Relaxed structures from a DFT study of a 4-layer stack of BN in Ab Bc Cb Ac stacking; sites lettered from the bottom, anions in capitals

They can include metastable forms, forms that only their symmetry keeps from distorting, and reference structures, such as a clean host or a free molecule. Many lattices were held, and may come from another functional.

A free-standing sheet (4 B and 4 N atoms), relaxed in r2SCAN+rVV10:
8
Lattice="2.1632 -1.2489 0 2.1632 1.2489 0 0 0 24" pbc="T T F"
N 0 0 7.081
B 1.442 0 7.083
N 1.442 0 10.36
B 2.884 0 10.361
B 1.442 0 13.639
N 2.884 0 13.64
N 0 0 16.919
B 2.884 0 16.917

A free-standing sheet (4 B and 4 N atoms), relaxed in rev-vdW-DF2:
8
Lattice="2.1726 -1.2544 0 2.1726 1.2544 0 0 0 24" pbc="T T F"
N 0 0 7.086
B 1.448 0 7.087
N 1.448 0 10.359
B 2.897 0 10.36
B 1.448 0 13.64
N 2.897 0 13.641
N 0 0 16.914
B 2.897 0 16.913

A free-standing sheet (4 B and 4 N atoms), relaxed in optB86b-vdW:
8
Lattice="2.1739 -1.2551 0 2.1739 1.2551 0 0 0 24" pbc="T T F"
N 0 0 7.106
B 1.449 0 7.107
N 1.449 0 10.365
B 2.899 0 10.366
B 1.449 0 13.634
N 2.899 0 13.635
N 0 0 16.894
B 2.899 0 16.893

A free-standing sheet (4 B and 4 N atoms), relaxed in LDA:
8
Lattice="2.156 -1.2447 0 2.156 1.2447 0 0 0 24" pbc="T T F"
N 0 0 7.141
B 1.437 0 7.143
N 1.437 0 10.37
B 2.875 0 10.371
B 1.437 0 13.629
N 2.875 0 13.63
N 0 0 16.859
B 2.875 0 16.857
